Relaxed structures: Ge0.90625Sn0.09375/Si on Si0.25Ge0.75(001)

Each layer is strained to the substrate's lattice, and an alloy is one quasirandom cell.

A superlattice of the two layers (Ge45Si48Sn3), relaxed in r2SCAN:
96
Lattice="7.9139 0 0 0 7.9139 0 0 0 33.4534" pbc="T T T"
Ge 7.898 0.001 0.736
Ge 3.964 3.957 0.748
Ge 3.973 7.911 0.728
Ge 7.909 3.954 0.755
Ge 1.983 0.004 2.132
Ge 1.983 3.95 2.182
Ge 5.933 3.958 2.205
Ge 5.932 7.908 2.2
Ge 1.989 1.949 3.591
Ge 5.927 1.974 3.638
Ge 1.979 5.961 3.566
Ge 5.933 5.934 3.651
Ge 0.024 1.953 5.027
Ge 0.044 5.953 5.04
Ge 3.91 5.954 5.044
Ge 3.935 1.955 5.072
Ge 0.104 3.941 6.415
Ge 0.024 0.007 6.505
Ge 3.843 3.968 6.452
Ge 3.936 7.896 6.541
Sn 5.948 4.016 7.915
Ge 5.956 7.868 7.923
Ge 1.96 0.017 8.007
Ge 1.954 3.931 7.991
Ge 1.899 5.929 9.4
Ge 1.971 1.976 9.508
Ge 6.034 6.029 9.478
Sn 5.921 1.901 9.597
Ge 0.031 5.957 10.968
Sn 3.945 5.951 10.973
Ge 0.103 1.965 11.072
Ge 3.836 1.96 11.092
Ge 0.022 3.98 12.446
Ge 3.935 3.897 12.538
Ge 0.047 7.896 12.482
Ge 3.911 0.056 12.574
Ge 5.956 0.017 13.91
Ge 5.956 3.94 13.906
Ge 1.956 3.969 13.951
Ge 1.956 7.906 13.997
Ge 5.938 5.935 15.334
Ge 1.951 1.991 15.389
Ge 5.963 1.98 15.367
Ge 1.973 5.926 15.403
Ge 3.962 1.984 16.79
Ge 7.909 1.984 16.839
Ge 3.972 5.932 16.803
Ge 7.897 5.932 16.812
Si 3.963 0.004 18.174
Si 3.965 3.955 18.181
Si 7.905 3.963 18.2
Si 7.908 7.909 18.193
Si 5.931 0.001 19.516
Si 1.983 3.96 19.508
Si 5.931 3.958 19.522
Si 1.983 7.912 19.505
Si 1.98 1.979 20.838
Si 5.934 1.978 20.849
Si 1.983 5.937 20.843
Si 5.931 5.938 20.848
Si 0.002 1.979 22.173
Si 3.955 1.979 22.176
Si 0.001 5.937 22.172
Si 3.956 5.937 22.18
Si 0.002 0.001 23.505
Si 3.957 0.001 23.508
Si 0.001 3.958 23.504
Si 3.957 3.957 23.508
Si 1.978 0.001 24.838
Si 5.937 0.001 24.837
Si 1.978 3.957 24.838
Si 5.937 3.957 24.837
Si 1.979 1.978 26.168
Si 5.937 1.978 26.169
Si 1.979 5.936 26.168
Si 5.937 5.936 26.169
Si 0.002 1.978 27.501
Si 3.957 1.978 27.499
Si 0.002 5.936 27.5
Si 3.957 5.936 27.499
Si 0.002 0 28.833
Si 3.957 0 28.832
Si 0.003 3.957 28.829
Si 3.956 3.957 28.829
Si 1.979 -0.001 30.167
Si 1.979 3.956 30.164
Si 5.936 3.957 30.154
Si 5.936 7.913 30.161
Si 1.979 1.979 31.5
Si 5.937 1.982 31.486
Si 1.98 5.933 31.5
Si 5.937 5.931 31.489
Si 3.966 1.981 32.818
Si 7.906 1.982 32.82
Si 3.964 5.93 32.819
Si 7.909 5.93 32.823
